Relaxed structures: Im-3m Na(110) on Fm-3m Co(111)

3 cells of Na(110) on 7 of Co(111), with [001] along [1-21]; the film is strained by +2.5% and −2.3% in the plane and −0.5% along its normal. The learned potential PET-MAD placed the film on the substrate, for up to three pairs of terminations. DFT then relaxed up to 6 Å on each side of the interface, with the rest of the substrate held and the rest of the film rigid, and the same atoms of each slab alone.

The interface (Co42Na12), relaxed in r2SCAN+rVV10:
54
Lattice="0 4.2894 0 -8.6677 -2.1447 0 0 0 34.56" pbc="T T F"
Co -7.429 -1.43 6.555
Co -6.191 0.715 6.555
Co -3.715 0.715 6.555
Co -1.238 0.715 6.555
Co -4.953 2.86 6.555
Co -2.477 2.86 6.555
Co 0 2.86 6.555
Co -6.191 -0.715 8.577
Co -3.715 -0.715 8.577
Co -7.429 1.43 8.577
Co -4.953 1.43 8.577
Co -2.477 1.43 8.577
Co 0 1.43 8.577
Co -1.238 3.575 8.577
Co -7.429 0 10.599
Co -4.953 0 10.599
Co -2.477 0 10.599
Co 0 0 10.599
Co -6.191 2.145 10.599
Co -3.715 2.145 10.599
Co -1.238 2.145 10.599
Co -7.432 -1.434 12.615
Co -6.194 0.71 12.613
Co -3.717 0.712 12.612
Co -1.241 0.711 12.615
Co -4.955 2.856 12.612
Co -2.478 2.855 12.613
Co -0.002 2.856 12.61
Co -8.66 -0.718 14.647
Co -3.707 -0.722 14.642
Co -7.423 1.418 14.644
Co -4.945 1.422 14.642
Co -1.229 3.562 14.644
Co -6.182 -0.724 14.653
Co -2.47 1.421 14.652
Co -8.663 -2.125 16.6
Co -7.414 -0.01 16.629
Co -4.936 0.013 16.615
Co -2.459 -0.023 16.607
Co -6.2 2.122 16.606
Co -1.246 2.134 16.628
Co -3.724 2.158 16.613
Na -5.793 -1.028 19.17
Na -2.897 1.113 19.168
Na -0.013 3.16 19.165
Na -8.638 -1.059 22.191
Na -5.747 1.108 22.194
Na -2.86 3.253 22.188
Na -5.769 -1.036 25.122
Na -8.658 1.109 25.122
Na -2.88 1.109 25.122
Na -8.658 -1.032 28.063
Na -5.769 1.113 28.063
Na -2.88 3.258 28.063

The strained slab of Im-3m Na(110) alone (Na12), relaxed in r2SCAN+rVV10:
12
Lattice="0 4.2894 0 -8.6677 -2.1447 0 0 0 22.4" pbc="T T F"
Na -5.771 -1.027 6.592
Na -8.661 1.118 6.609
Na -2.884 1.118 6.592
Na -8.661 -1.028 9.705
Na -5.772 1.117 9.698
Na -2.882 3.261 9.698
Na -5.771 -1.031 12.671
Na -8.66 1.114 12.671
Na -2.882 1.114 12.671
Na -8.66 -1.027 15.611
Na -5.771 1.118 15.611
Na -2.882 3.262 15.611
